Relaxed surfaces of BaAlNO (Cmce)

Miller indices refer to the conventional cell with roughly a = 5.8 Å, b = 11.5 Å, c = 7.8 Å. A slab's termination, or an adsorbate's site, needn't be the most stable one. Unless it was free, the lattice is the bulk crystal's, which may come from another functional.

A (001) slab (8 Al, 8 Ba, 8 N and 8 O atoms), relaxed in r2SCAN+rVV10 with the first 14 atoms held:
32
Lattice="5.5618 0 0 2.7809 5.8256 0 0 0 31.3525" pbc="T T F"
Al 2.781 5.224 12.669
N 5.562 1.236 13.025
Ba 2.781 1.984 13.162
Ba 5.562 3.842 14.302
N 2.781 4.59 14.439
Al 5.562 0.602 14.796
O 1.39 1.299 15.676
O 4.171 1.299 15.676
Al 2.781 0.602 16.557
N 5.562 4.59 16.914
Ba 2.781 3.842 17.05
Ba 5.562 1.984 18.191
N 2.781 1.236 18.327
Al 5.562 5.224 18.684
O 4.219 1.632 8.077
Ba 3.167 3.809 8.8
Al 3.246 0.514 8.889
N 5.848 4.567 9.185
N 2.68 1.228 10.506
Ba 5.699 2.057 10.455
Al 5.519 5.216 10.94
O 4.03 4.498 11.618
O 6.785 4.608 12.013
O 4.004 4.608 19.339
O 6.811 4.498 19.735
Al 2.738 5.216 20.412
N 5.461 1.228 20.846
Ba 2.918 2.057 20.897
N 3.067 4.567 22.167
Al 0.465 0.514 22.464
Ba 5.948 3.809 22.553
O 1.438 1.632 23.276

A (001) slab (8 Al, 8 Ba, 8 N and 8 O atoms), relaxed in r2SCAN+rVV10:
32
Lattice="5.5618 0 0 2.7809 5.8256 0 0 0 30.2121" pbc="T T F"
Ba 5.562 3.88 8.016
N 2.781 4.67 8.162
Al 5.562 0.509 8.673
O 1.351 1.434 9.316
O 4.211 1.434 9.316
Al 2.781 0.701 10.123
N 5.562 4.678 10.476
Ba 2.781 3.826 10.645
Ba 5.562 2.056 11.845
N 2.781 1.288 11.924
Al 5.562 5.282 12.252
O 4.181 4.568 13.144
O 6.942 4.568 13.144
Al 2.781 5.238 14.029
N 5.562 1.247 14.422
Ba 2.781 1.97 14.556
Ba 5.562 3.856 15.656
N 2.781 4.579 15.79
Al 5.562 0.588 16.183
O 1.4 1.258 17.068
O 4.161 1.258 17.068
Al 2.781 0.544 17.96
N 5.562 4.538 18.288
Ba 2.781 3.77 18.367
Ba 5.562 1.999 19.567
N 2.781 1.148 19.736
Al 5.562 5.125 20.089
O 4.132 4.392 20.896
O 6.992 4.392 20.896
Al 2.781 5.317 21.539
N 5.562 1.156 22.05
Ba 2.781 1.946 22.196

A (001) slab (12 Al, 12 Ba, 12 N and 12 O atoms), relaxed in r2SCAN+rVV10 with the first 20 atoms held:
48
Lattice="5.5618 0 0 2.7809 5.8256 0 0 0 37.9884" pbc="T T F"
N 5.562 1.236 14.399
Ba 2.781 1.984 14.536
Ba 5.562 3.842 15.676
N 2.781 4.59 15.813
Al 5.562 0.602 16.169
O 1.39 1.299 17.05
O 4.171 1.299 17.05
Al 2.781 0.602 17.931
N 5.562 4.59 18.287
Ba 2.781 3.842 18.424
Ba 5.562 1.984 19.564
N 2.781 1.236 19.701
Al 5.562 5.224 20.058
O 4.171 4.527 20.938
O 6.952 4.527 20.938
Al 2.781 5.224 21.819
N 5.562 1.236 22.176
Ba 2.781 1.984 22.312
Ba 5.562 3.842 23.453
N 2.781 4.59 23.589
Ba 5.562 3.843 8.021
N 2.781 4.631 8.167
Al 5.562 0.471 8.672
O 1.351 1.396 9.314
O 4.211 1.396 9.314
Al 2.781 0.666 10.125
N 5.562 4.644 10.485
Ba 2.781 3.797 10.651
Ba 5.562 2.026 11.835
N 2.781 1.258 11.923
Al 5.562 5.253 12.262
O 4.179 4.54 13.156
O 6.944 4.54 13.156
Al 2.781 5.224 14.037
Al 5.562 0.601 23.952
O 1.399 1.285 24.833
O 4.163 1.285 24.833
Al 2.781 0.573 25.726
N 5.562 4.568 26.065
Ba 2.781 3.8 26.153
Ba 5.562 2.029 27.338
N 2.781 1.181 27.504
Al 5.562 5.16 27.863
O 4.132 4.429 28.674
O 6.992 4.429 28.674
Al 2.781 5.354 29.316
N 5.562 1.195 29.822
Ba 2.781 1.982 29.967

A (001) slab (12 Al, 12 Ba, 12 N and 12 O atoms), relaxed in r2SCAN+rVV10 with the first 20 atoms held:
48
Lattice="5.5618 0 0 2.7809 5.8256 0 0 0 39.1288" pbc="T T F"
Al 5.562 0.602 14.796
O 1.39 1.299 15.676
O 4.171 1.299 15.676
Al 2.781 0.602 16.557
N 5.562 4.59 16.914
Ba 2.781 3.842 17.05
Ba 5.562 1.984 18.191
N 2.781 1.236 18.327
Al 5.562 5.224 18.684
O 4.171 4.527 19.564
O 6.952 4.527 19.564
Al 2.781 5.224 20.445
N 5.562 1.236 20.802
Ba 2.781 1.984 20.938
Ba 5.562 3.842 22.079
N 2.781 4.59 22.215
Al 5.562 0.602 22.572
O 1.39 1.299 23.453
O 4.171 1.299 23.453
Al 2.781 0.602 24.333
O 4.222 1.595 8.081
Ba 3.051 3.82 8.745
Al 3.185 0.529 8.881
N 5.751 4.594 9.225
N 2.528 1.311 10.424
Ba 5.6 2.104 10.421
Al 5.246 5.31 10.913
O 3.653 4.631 11.384
O 6.412 4.884 12.169
Al 2.538 5.3 12.626
N 5.523 1.291 13.04
Ba 2.771 1.967 13.13
Ba 5.499 3.814 14.374
N 2.775 4.597 14.379
N 5.556 4.597 24.749
Ba 2.718 3.814 24.755
Ba 5.552 1.967 25.999
N 2.742 1.291 26.088
Al 5.319 5.3 26.503
O 3.631 4.884 26.96
O 6.434 4.631 27.745
Al 8.027 5.31 28.216
N 5.309 1.311 28.705
Ba 2.819 2.104 28.708
N 2.97 4.594 29.904
Al 0.404 0.529 30.248
Ba 5.832 3.82 30.383
O 1.441 1.595 31.048
